Relaxed structures: amorphous Al38Hf34Ta28 oxide

A learned potential made each cell by melting and quenching, and DFT then relaxed it at 0 K.

A cell of the glass, with its volume free (Al13Hf12O66Ta9), relaxed in r2SCAN+rVV10:
100
Lattice="10.6818 0 0 0 10.6818 0 0 0 10.6818" pbc="T T T"
O 6.41 2.21 0.138
O 6.43 9.16 0.426
O 8.651 7.544 0.499
Hf 9.987 5.768 0.72
O 2.713 7.979 0.68
Hf 7.369 0.425 0.761
O 3.921 2.341 0.941
O 4.938 7.101 1.194
O 0.533 9.206 1.172
O 8.687 4.287 1.376
Al 3.308 6.362 1.426
O 0.082 1.695 1.464
Hf 6.888 7.402 1.508
Al 4.068 0.955 2.117
Al 4.356 3.56 2.216
O 8.551 10.592 2.154
O 5.879 0.576 2.295
O 0.442 5.808 2.303
O 4.02 9.757 2.25
O 5.957 4.169 2.351
O 3.106 4.811 2.378
Hf 2.06 9.101 2.372
O 2.21 0.582 2.74
O 7.867 6.229 2.827
O 2.742 7.185 3.026
Ta 0.66 1.56 3.146
Hf 7.695 4.14 3.243
Al 1.54 4.945 3.284
O 6.872 8.38 3.253
O 4.182 2.298 3.465
O 8.233 2.309 3.487
O 1.15 3.243 3.598
Al 8.414 0.616 3.723
Hf 5.6 9.819 3.774
O 9.505 8.538 4.238
O 1.435 8.941 4.275
O 10.11 0.708 4.42
O 9.327 5.308 4.518
Ta 8.319 7.099 4.535
O 7.227 10.588 4.818
Ta 2.993 7.433 4.944
O 4.359 8.614 4.851
O 1.424 5.466 5.028
O 6.879 4.515 5.103
Al 4.604 2.208 5.162
O 4.827 0.451 5.318
O 3.91 5.904 5.395
Ta 0.167 8.542 5.701
O 7.034 7.374 5.788
O 9.797 3.045 5.923
O 3.474 3.168 6.087
O 6.055 2.41 6.22
Ta 10.356 4.852 6.155
O 9.725 7.058 6.213
Al 2.792 4.814 6.254
O 1.361 1.326 6.396
O 1.781 7.769 6.432
Ta 10.202 1.236 6.485
Ta 6.332 0.371 6.668
O 10.414 9.95 6.756
Ta 6.845 4.151 6.927
O 8.237 0.742 6.973
O 1.341 3.931 7.005
O 8.552 5.111 7.057
O 5.94 9.317 7.148
Al 2.399 2.395 7.356
O 5.929 5.748 7.482
Al 6.319 7.596 7.45
O 3.17 5.425 7.928
O 0.114 5.715 7.893
O 3.568 1.156 8.014
Al 9.203 6.498 8.249
O 10.081 1.679 8.33
O 7.714 3.09 8.36
O 7.758 7.585 8.45
O 6.28 0.963 8.555
O 5.069 3.658 8.608
Al 8.222 1.302 8.745
O 5.102 7.467 9.005
O 10.077 8.153 8.97
O 2.817 8.91 9.029
Al 2.811 10.648 9.036
O 2.022 2.82 9.127
Hf 1.541 4.909 9.143
Ta 4.78 5.513 9.196
O 8.863 5.372 9.646
Hf 4.793 1.961 9.67
Al 8.507 8.608 9.687
O 8.301 10.339 9.694
O 1.234 0.18 9.763
Hf 1.042 8.569 10.049
Hf 0.282 2.007 10.153
O 4.124 0.049 10.311
O 0.868 6.521 10.273
O 8.819 1.955 10.422
Hf 7.735 3.832 10.353
O 6.224 5.242 10.405
O 0.296 4.019 10.535
O 3.31 5.439 10.47
Hf 4.461 8.707 10.505

A cell of the glass, with its volume free (Al12Hf11O65Ta10), relaxed in r2SCAN+rVV10:
98
Lattice="10.7108 0 0 0 10.7108 0 0 0 10.7108" pbc="T T T"
O 2.985 3.276 0.138
Al 9.334 9.122 0.064
Ta 3.985 10.575 0.156
O 0.523 3.481 0.384
O 5.104 5.158 0.394
Hf 1.502 8.831 0.419
O 10.619 10.361 0.415
Hf 4.966 3.04 0.625
O 5.727 9.716 0.63
O 3.589 8.209 0.727
O 7.823 6.64 0.768
Al 9.587 3.972 1.044
O 2.573 5.753 1.022
O 4.254 1.262 1.538
O 0.088 5.536 1.476
Al 10.532 0.983 1.588
O 9.234 2.242 1.555
Ta 1.9 4.111 1.711
O 8.556 9.277 1.676
O 2.641 10.103 1.812
O 1.389 1.878 2.086
O 0.467 8.383 2.198
O 6.099 3.373 2.3
Hf 6.731 9.714 2.329
O 8.507 4.529 2.392
O 3.725 3.774 2.461
Al 7.811 6.27 2.493
O 6.511 7.687 2.546
Al 0.119 6.764 2.79
Ta 2.749 0.858 2.991
O 10.052 0.127 3.062
O 6.824 0.893 3.114
Hf 7.895 2.718 3.113
Al 9.621 9.002 3.16
O 9.172 7.145 3.255
O 1.338 4.171 3.506
O 6.376 5.661 3.605
O 4.929 9.285 3.584
Ta 5.051 4.236 3.895
O 3.854 6.11 3.886
Ta 5.195 7.459 3.883
O 4.102 1.496 4.138
O 7.89 9.411 4.139
O 1.16 6.69 4.182
O 1.658 0.368 4.396
Al 5.743 1.269 4.493
O 9.139 2.182 4.649
O 6.331 2.936 4.692
O 10.328 9.098 4.911
Hf 10.444 0.471 4.993
Ta 1.955 5.284 5.052
O 3.517 3.909 5.189
O 8.537 4.95 5.376
O 6.096 7.737 5.562
O 6.046 0.241 5.879
O 5.545 5.119 5.897
Ta 7.251 9.403 5.887
O 0.511 2.052 6.129
Hf 9.669 3.524 6.118
O 0.589 4.711 6.163
Hf 7.282 6.066 6.31
O 8.479 7.85 6.522
O 8.754 10.498 6.516
O 2.874 5.991 6.656
O 0.786 10.312 6.808
Ta 10.284 8.727 6.859
O 3.484 0.626 7.139
Hf 4.199 4.288 7.156
O 0.686 7.374 7.284
Ta 1.717 1.201 7.363
O 2.602 3.067 7.585
O 5.554 2.809 7.676
O 8.668 3.204 7.709
O 6.671 9.428 7.812
Hf 5.286 0.622 7.968
Al 1.91 6.414 8.143
O 7.14 5.591 8.175
Al 8.232 10.315 8.412
Al 7.182 2.818 8.522
O 9.79 9.46 8.55
O 7.285 1.064 8.632
O 3.402 5.208 8.931
O 0.962 1.735 8.969
O 0.764 5.356 9.106
O 4.699 9.781 9.146
Hf 1.724 3.572 9.368
O 2.353 7.482 9.49
Al 6.162 8.904 9.663
O 5.605 7.224 9.761
O 4.677 1.436 9.851
O 7.833 9.4 9.931
O 2.332 10.31 10.023
O 6.688 3.418 10.135
Hf 6.974 5.509 10.171
O 9.056 4.816 10.283
Al 10.383 6 10.382
Ta 3.847 6.6 10.484
O 10.446 7.744 10.458

A cell of the glass, with its volume free (Al13Hf11O64Ta9), relaxed in r2SCAN+rVV10:
97
Lattice="10.5306 0 0 0 10.5306 0 0 0 10.5306" pbc="T T T"
O 2.998 9.663 0.168
O 8.796 3.39 0.325
Ta 5.511 2.255 0.364
Al 5.576 6.711 0.889
O 9.669 9.384 0.857
Ta 1.062 9.606 0.853
O 3.904 1.552 1.118
Hf 7.974 10.497 1.204
O 1.605 7.796 1.272
Al 0.372 6.322 1.447
O 1.386 0.823 1.504
O 4.616 8.109 1.526
Hf 4.59 10.082 1.455
O 5.948 3.492 1.62
O 4.17 5.738 1.571
O 7.135 6.712 1.612
O 6.201 0.664 1.749
O 10.467 4.659 2.004
Al 3.085 7.078 2.106
O 9.206 1.233 2.182
Ta 9.266 3.21 2.151
O 2.63 3.703 2.531
Hf 2.721 1.754 2.796
O 9.802 7.087 2.811
O 7.748 9.206 2.799
O 1.635 6.088 2.878
Al 8.056 7.385 2.877
Hf 4.658 4.41 3.046
O 0.55 9.579 3.033
O 3.778 10.412 3.218
O 0.298 2.632 3.256
O 8.066 3.777 3.435
Al 1.208 4.375 3.37
Al 10.519 0.73 3.517
O 2.904 7.973 3.613
O 4.529 2.455 3.681
O 5.776 5.741 3.946
Hf 0.821 7.816 3.982
O 1.655 1.029 4.436
Al 3.781 9.149 4.522
O 9.164 0.219 4.683
O 6.536 0.894 4.673
O 7.622 7.524 4.711
O 5.523 8.824 4.734
Ta 7.361 9.807 4.662
O 3.515 4.613 4.764
Al 5.367 2.096 5.146
O 0.967 4.684 5.125
Al 5.765 7.005 5.131
Al 7.999 3.821 5.178
O 10.073 8.263 5.591
O 9.183 2.659 5.776
O 6.305 3.526 5.779
O 1.601 7.096 5.838
O 2.652 9.498 5.815
O 4.135 6.935 5.884
O 8.854 5.191 5.951
Ta 2.831 5.621 6.115
O 4.158 1.401 6.161
Ta 2.321 0.978 6.275
Hf 8.7 7.093 6.486
O 7.646 9.68 6.538
O 1.596 2.616 6.677
O 0.557 0.021 6.801
Hf 9.207 0.759 6.762
Hf 0.04 3.856 6.767
O 6.37 6.287 6.791
Al 5.83 4.569 7.189
Hf 1.2 8.623 7.177
O 4.067 4.686 7.514
O 7.448 1.586 7.693
O 1.576 5.141 7.776
O 10.341 7.242 7.982
O 5.444 8.928 8.033
O 2.788 0.237 8.101
O 9.877 2.203 8.13
Al 6.133 7.285 8.312
O 7.865 7.589 8.3
O 2.801 7.992 8.293
O 6.956 4.088 8.45
O 9.652 4.597 8.534
O 8.967 10.157 8.539
Hf 6.918 10.37 8.597
Ta 3.74 9.485 8.926
Ta 8.386 3.015 9.003
Al 0.3 5.824 9.12
O 2.002 2.843 9.34
Ta 2.877 4.322 9.264
O 0.706 9.222 9.49
Hf 9.282 8.41 9.593
O 5.393 6.641 9.694
O 5.159 0.213 9.795
O 4.576 3.47 9.823
O 7.332 1.531 10.159
O 1.67 5.45 10.296
O 7.367 9.235 10.282
O 9.973 6.671 10.485

A cell of the glass, with its volume free (Al13Hf12O66Ta9), relaxed in r2SCAN+rVV10:
100
Lattice="10.5453 0 0 0 10.5453 0 0 0 10.5453" pbc="T T T"
O 10.469 3.32 0
O 0.406 7.691 0.047
Al 8.756 3.959 0.142
O 2.69 8.901 0.087
Hf 4.015 1.667 0.202
O 7.968 10.05 0.379
Al 9.203 0.705 0.508
Ta 7.159 6.687 0.544
Hf 2.32 6.77 0.555
O 8.856 5.65 0.718
O 6.009 8.243 0.878
O 4.764 10.339 0.876
O 2.209 1.881 1.187
Hf 1.41 3.916 1.426
O 10.451 10.154 1.383
O 7.646 3.436 1.52
O 3.183 5.055 1.468
O 0.91 5.966 1.816
O 3.5 7.454 2.094
O 4.542 2.132 2.151
O 8.919 1.233 2.28
O 10.177 3.977 2.475
O 7.612 6.83 2.469
Hf 4.794 9.048 2.507
O 5.572 4.919 2.69
Hf 9.677 6.183 2.723
Al 4.034 5.902 2.838
Al 2.909 1.613 2.915
Al 5.617 3.196 2.959
O 6.645 9.722 3.019
Ta 8.655 2.998 3.109
O 3.293 10.385 3.1
O 9.754 8.222 3.169
O 2.158 3.268 3.31
Ta 9.418 10.042 3.294
Al 6.735 5.85 3.681
O 5.322 7.143 3.744
O 8.368 4.956 3.939
O 6.966 2.661 3.992
O 0.286 0.297 4.087
O 3.102 5.645 4.448
O 4.718 3.251 4.519
O 0.118 5.938 4.598
Al 6.484 9.885 4.711
O 2.512 1.404 4.826
O 9.677 2.61 4.777
O 4.726 9.206 4.786
O 1.871 8.647 4.938
Al 3.031 10 4.895
O 8.351 10.338 4.919
Al 0.66 1.702 5.188
Hf 2.938 3.684 5.202
O 6.175 5.663 5.379
Hf 1.754 6.83 5.456
O 6.258 0.752 5.739
Ta 5.308 7.327 5.77
Hf 9.689 4.562 5.907
Hf 6.076 2.813 6.005
O 1.07 3.429 5.973
O 6.834 8.539 5.963
O 7.839 3.825 6.315
O 1.034 0.694 6.667
O 3.607 7.396 6.657
O 3.995 2.379 6.752
O 3.335 10.086 6.759
Ta 7.892 0.352 6.898
O 8.635 6.114 7.029
O 0.8 6.034 7.103
O 9.311 9.253 7.126
O 3.051 4.684 7.266
Ta 2.756 1.234 7.493
O 9.42 1.282 7.514
Al 7.233 5.036 7.524
O 5.664 4.159 7.568
O 6.134 6.676 7.64
O 6.941 1.858 7.665
Hf 7.913 7.857 7.689
Al 0.006 10.309 7.767
O 10.049 3.896 7.945
Ta 1.353 4.514 8.154
Hf 3.318 8.699 8.415
O 7.273 9.911 8.356
O 1.518 2.496 8.492
O 1.239 9.2 8.453
Hf 4.502 5.097 8.902
O 5.136 9.009 8.912
Al 10.203 2.318 8.964
O 3.248 0.507 9.153
O 7.634 4.208 9.214
Al 7.027 2.515 9.257
O 3.375 6.824 9.261
O 10.455 0.45 9.561
O 7.91 7.608 9.641
O 4.18 3.377 9.782
O 1.747 5.016 9.911
O 5.982 1.327 10.024
O 8.584 2.048 9.984
Ta 6.241 9.866 10.235
O 5.776 5.694 10.398
Ta 0.917 9.41 10.447

A cell of the glass, with its volume free (Al12Hf11O65Ta10), relaxed in r2SCAN+rVV10:
98
Lattice="10.6491 0 0 0 10.6491 0 0 0 10.6491" pbc="T T T"
Al 0.097 6.697 0.215
O 10.022 3.852 0.252
O 1.865 1.773 0.362
O 10.057 8.375 0.396
O 4.799 9.662 0.443
O 6.175 4.801 0.672
O 6.713 7.877 0.823
O 8.81 6.194 0.972
O 3.292 4.801 1.234
Ta 4.765 3.706 1.341
O 4.282 1.809 1.445
O 10.131 1.331 1.456
O 1.447 9.956 1.539
O 0.64 5.817 1.683
Hf 8.658 8.23 1.802
Ta 4.952 8.265 1.838
O 3.208 7.626 2.046
Hf 9.529 4.608 2.122
Al 2.379 6.051 2.065
O 8.249 10.157 2.145
Ta 1.401 1.365 2.182
O 8.488 2.782 2.603
O 0.758 3.135 2.745
O 5.516 6.771 2.901
O 5.617 9.5 3.031
Ta 8.965 0.931 3.127
O 5.411 3.614 3.083
O 10.281 8.256 3.2
Al 1.019 9.345 3.218
O 7.651 4.985 3.251
O 0.155 0.293 3.518
O 2.648 1.002 3.462
Al 7.029 3.237 3.568
O 2.436 5.385 3.74
O 8.051 7.492 3.743
O 7.025 1.257 3.971
Al 1.115 4.241 4.009
O 10.205 5.076 4.165
Ta 6.647 6.225 4.305
O 2.266 9.197 4.456
Ta 6.429 9.9 4.721
Al 9.378 8.303 4.825
O 8.418 9.842 4.79
Al 2.955 0.149 4.991
O 9.228 1.509 5.078
O 4.722 10.563 5.15
O 7.226 3.476 5.299
O 4.941 5.747 5.345
O 6.134 8.145 5.361
O 0.05 9.268 5.624
Al 7.58 1.799 5.738
O 1.494 3.891 5.653
Hf 2.993 5.519 5.768
Al 10.312 5.702 5.856
Al 9.963 0.167 6.045
O 3.215 1.666 5.968
O 1.235 6.54 5.956
O 7.23 6.059 6.182
O 9.465 7.226 6.313
O 6.702 0.38 6.485
Hf 1.706 8.508 6.557
O 0.655 1.042 6.662
O 2.93 10.005 6.809
O 3.474 7.209 6.861
Hf 1.773 2.473 7.108
O 5.444 2.524 7.102
O 9.648 4.663 7.108
Hf 4.601 0.497 7.163
Hf 7.624 4.325 7.162
Hf 5.47 7.119 7.159
O 8.032 2.333 7.405
O 3.071 4.386 7.526
O 9.014 10.402 7.492
O 5.409 9.082 7.708
O 5.817 5.018 8.081
Al 9.613 7.55 8.141
Ta 4.58 3.567 8.298
O 0.533 8.529 8.295
Ta 7.78 0.661 8.503
O 3.315 1.829 8.49
O 0.446 3.074 8.756
O 7.949 7.51 8.788
Al 9.932 4.472 9.019
O 5.649 0.543 9.056
O 8.136 4.605 9.144
O 10.336 6.183 9.205
O 5.48 7.082 9.328
Hf 6.082 9.024 9.624
O 0.121 0.166 9.698
O 2.77 10.063 9.664
O 8.64 1.807 9.767
O 7.786 9.975 9.832
O 4.865 2.995 10.068
Hf 7.137 6.066 10.132
Ta 10.461 1.914 10.246
Ta 1.211 9.249 10.215
Hf 3.936 0.966 10.349
O 1.698 7.458 10.539

A cell of the glass, with its volume free (Al13Hf11O64Ta9), relaxed in r2SCAN+rVV10:
97
Lattice="10.7375 0 0 0 10.7375 0 0 0 10.7375" pbc="T T T"
O 9.946 2.184 0.046
O 8.463 6.698 0.108
O 3.208 6.449 0.237
O 6.875 9.51 0.21
O 7.319 1.649 0.381
Ta 3.093 4.384 0.356
Hf 6.188 3.393 0.453
O 3.396 0.511 0.818
Al 2.423 7.926 0.784
O 5.7 7.129 1.047
Hf 8.479 8.481 0.961
O 4.337 3.225 1.261
Ta 8.811 2.232 1.56
O 3.652 8.779 1.762
O 7.536 3.642 1.935
O 2.317 4.667 2.138
O 1.174 10.106 2.092
O 1.475 7.447 2.199
Ta 5.34 8.217 2.545
Hf 3.095 0.045 2.648
O 8.801 0.601 2.566
O 9.633 8.153 2.635
O 7.182 8.717 2.697
O 9.837 3.034 2.968
O 10.47 5.643 3.104
Al 1.41 5.926 3.062
O 2.999 1.929 3.299
Ta 0.653 8.886 3.384
O 4.878 10.057 3.634
Ta 3.32 3.709 3.787
O 5.073 4.219 3.783
O 7.921 6.087 3.882
O 5.179 7.006 3.902
Ta 9.294 4.535 4.023
Hf 8.367 8.043 4.303
O 2.055 9.905 4.338
O 2.448 5.477 4.408
Ta 8.753 0.472 4.481
O 9.939 9.633 4.52
O 7.1 1.418 4.743
O 7.641 3.878 4.849
O 1.134 7.601 4.888
Hf 6.228 5.419 4.964
O 7.52 9.76 5.165
O 9.836 1.564 5.44
Hf 5.62 0.005 5.468
O 3.127 3.273 5.577
O 10.278 4.262 5.552
Al 2.602 6.59 5.806
O 9.412 7.396 5.883
Al 2.498 9.68 6.028
Al 7.048 2.753 6.119
O 6.835 7.111 6.12
O 3.457 0.419 6.166
O 3.434 8.179 6.176
O 4.174 5.854 6.492
O 6.039 4.17 6.599
Al 0.268 7.81 6.607
O 5.786 1.596 6.695
Al 2.797 1.984 6.704
Al 10.218 2.89 6.676
O 5.539 9.584 7.043
O 1.323 6.387 7.109
O 1.123 9.354 7.073
O 1.1 2.172 7.17
Hf 5.163 7.603 7.225
O 8.45 2.68 7.287
Al 8.383 7.439 7.364
O 8.556 5.829 8.031
O 3.762 2.503 8.097
Hf 4.687 4.449 8.078
O 9.953 8.164 8.115
Al 5.239 1.506 8.373
O 10.629 3.914 8.389
O 7.265 8.323 8.398
Al 1.165 5.292 8.478
O 5.604 6.186 8.616
O 6.992 0.528 8.668
O 9.934 0.773 8.741
O 2.791 4.83 8.951
O 6.07 2.883 9.15
Hf 0.213 9.672 9.06
O 4.566 0.11 9.22
O 1.748 0.459 9.172
Hf 8.275 1.954 9.184
Ta 6.193 9.609 9.238
Hf 0.756 2.148 9.272
O 4.7 8.297 9.341
Ta 9.21 5.456 9.677
O 0.31 5.914 9.891
O 8.188 3.918 10.12
Al 3.055 10.465 10.076
Al 4.915 6.696 10.241
O 1.977 8.973 10.185
O 4.942 4.822 10.334
O 1.84 3.097 10.641
O 9.819 9.406 10.675
